Relaxed surfaces of AgPdLi2 (Fm-3m)

Miller indices refer to the conventional cell with roughly a = 6.1 Å. A slab's termination, or an adsorbate's site, needn't be the most stable one. Unless it was free, the lattice is the bulk crystal's, which may come from another functional.

A (110) slab (7 Ag, 14 Li and 7 Pd atoms), relaxed in r2SCAN:
28
Lattice="4.2908 0 0 0 6.0682 0 0 0 27.2725" pbc="T T F"
Li 2.145 1.577 6.859
Li 2.145 4.491 6.859
Ag 0 0 7.338
Pd 0 3.034 7.393
Pd 2.145 0 9.198
Ag 2.145 3.034 9.238
Li 0 1.52 9.402
Li 0 4.549 9.402
Li 2.145 1.517 11.431
Li 2.145 4.551 11.431
Ag 0 0 11.516
Pd 0 3.034 11.512
Pd 2.145 0 13.636
Li 0 1.523 13.636
Ag 2.145 3.034 13.636
Li 0 4.545 13.636
Ag 0 0 15.757
Li 2.145 1.517 15.842
Pd 0 3.034 15.76
Li 2.145 4.551 15.842
Li 0 1.52 17.87
Li 0 4.549 17.87
Ag 2.145 3.034 18.034
Pd 2.145 0 18.074
Ag 0 0 19.934
Pd 0 3.034 19.879
Li 2.145 1.577 20.413
Li 2.145 4.491 20.413

A (111) slab (8 Ag, 16 Li and 8 Pd atoms), relaxed in r2SCAN:
32
Lattice="4.2908 0 0 0 7.432 0 0 0 28.4138" pbc="T T F"
Ag 0 7.413 7.56
Li 2.145 5.836 7.805
Li 0 2.685 7.861
Pd 2.145 1.122 8.943
Pd 0 5.026 9.113
Li 2.145 3.641 9.648
Li 0 0.025 9.989
Ag 0 2.511 10.608
Ag 2.145 6.128 10.672
Li 2.145 1.219 11.54
Li 0 4.943 11.645
Pd 2.145 3.687 12.404
Pd 0 0.002 12.512
Li 0 2.493 13.313
Li 2.145 6.167 13.295
Ag 2.145 1.237 14.17
Ag 0 4.957 14.244
Li 0 0.026 15.119
Li 2.145 3.701 15.101
Pd 2.145 6.192 15.901
Pd 0 2.506 16.01
Li 2.145 1.251 16.769
Li 0 4.974 16.874
Ag 0 0.065 17.742
Ag 2.145 3.682 17.806
Li 2.145 6.168 18.424
Li 0 2.552 18.766
Pd 2.145 1.167 19.301
Pd 0 5.071 19.47
Li 0 0.358 20.609
Li 2.145 3.508 20.553
Ag 2.145 6.213 20.854

A (331) slab (16 Ag, 32 Li and 16 Pd atoms), relaxed in r2SCAN:
64
Lattice="8.5817 0 0 2.1454 9.3517 0 0 0 25.5371" pbc="T T F"
Li 4.643 7.903 7.385
Li 8.431 7.888 7.383
Ag 2.256 9.112 7.498
Li 4.326 4.905 7.878
Li 8.711 4.878 7.885
Pd 2.231 6.418 8.114
Pd 6.526 6.206 8.18
Li 4.351 1.714 8.54
Ag 6.48 3.411 8.684
Ag 2.252 3.461 8.731
Li 8.672 1.966 8.838
Pd 2.167 0.495 9.341
Pd 6.575 0.495 9.294
Li 6.52 8.388 9.538
Li 2.22 8.316 9.809
Ag 8.639 6.847 9.911
Ag 4.396 6.866 9.914
Li 2.23 5.433 10.395
Li 6.495 5.364 10.429
Pd 4.354 3.89 10.555
Pd 8.659 3.932 10.582
Li 6.5 2.458 11.017
Li 2.197 2.442 11.082
Ag 4.344 1.002 11.247
Ag 8.632 1.012 11.414
Li 8.615 8.838 11.683
Li 4.332 8.827 11.774
Pd 6.467 7.391 12.026
Pd 2.16 7.376 12.149
Li 4.311 5.91 12.422
Li 8.58 5.873 12.41
Ag 2.161 4.449 12.757
Ag 6.421 4.41 12.78
Li 4.27 2.95 13.115
Li 8.583 2.987 13.127
Pd 6.421 1.484 13.388
Pd 2.115 1.469 13.511
Li 4.25 0.032 13.763
Li 8.548 0.021 13.854
Ag 8.531 7.848 14.123
Ag 4.238 7.857 14.29
Li 2.082 6.402 14.52
Li 6.385 6.418 14.455
Pd 8.505 4.928 14.955
Pd 4.227 4.97 14.982
Li 6.352 3.427 15.142
Li 2.086 3.495 15.108
Ag 4.186 1.993 15.623
Ag 8.524 2.013 15.626
Li 6.362 0.543 15.729
Li 2.061 0.471 15.999
Pd 2.007 8.365 16.243
Pd 6.415 8.364 16.196
Li 8.492 6.894 16.699
Ag 6.329 5.399 16.806
Ag 2.102 5.449 16.853
Li 4.231 7.145 16.997
Pd 6.351 2.442 17.423
Pd 2.055 2.653 17.357
Li 4.256 3.954 17.659
Li 8.453 3.981 17.652
Ag 8.471 9.099 18.039
Li 3.939 0.956 18.152
Li 8.732 0.971 18.154

A (311) slab (14 Ag, 28 Li and 14 Pd atoms), relaxed in r2SCAN:
56
Lattice="7.432 0 0 2.4773 8.2163 0 0 0 27.2074" pbc="T T F"
Li 5.178 0.703 7.314
Ag 3.199 8.012 7.337
Li 6.264 4.786 7.389
Pd 2.82 1.311 8.298
Pd 4.045 5.572 8.306
Li 8.89 6.185 8.294
Li 7.688 2.23 8.369
Ag 6.397 7.025 8.891
Ag 5.071 2.943 8.952
Li 2.548 3.696 9.233
Pd 6.336 0.313 9.622
Li 3.951 7.775 9.664
Pd 7.473 4.462 9.78
Li 3.915 1.03 10.451
Li 5.096 5.202 10.459
Ag 2.511 5.888 10.732
Ag 1.361 1.892 10.776
Li 6.276 2.55 11.248
Li 7.522 6.723 11.248
Pd 3.75 3.332 11.727
Pd 5.064 7.451 11.889
Li 8.665 4.103 12.146
Li 2.499 8.205 12.106
Ag 6.239 4.845 12.737
Ag 5.01 0.722 12.76
Li 2.497 1.501 13.146
Li 3.694 5.595 13.053
Pd 7.432 2.241 13.604
Pd 8.671 6.349 13.604
Li 4.935 2.981 14.062
Li 6.215 7.103 14.154
Ag 2.422 3.76 14.448
Ag 3.67 7.853 14.471
Li 6.199 0.379 15.061
Li 7.41 4.493 15.101
Pd 4.845 5.247 15.318
Pd 3.682 1.15 15.48
Li 1.156 1.932 15.959
Li 2.387 5.975 15.959
Ag 6.071 2.589 16.432
Ag 7.399 6.81 16.475
Li 4.814 7.496 16.749
Li 3.517 3.452 16.756
Pd 7.39 0.02 17.428
Li 5.958 4.923 17.544
Pd 8.528 4.169 17.586
Li 4.884 0.786 17.974
Ag 2.36 1.538 18.256
Ag 3.512 5.673 18.316
Li 7.176 2.252 18.838
Pd 4.612 3.171 18.909
Li 8.452 6.513 18.913
Pd 5.864 7.126 18.902
Li 3.645 7.912 19.818
Li 2.254 3.778 19.893
Ag 6.71 4.686 19.87
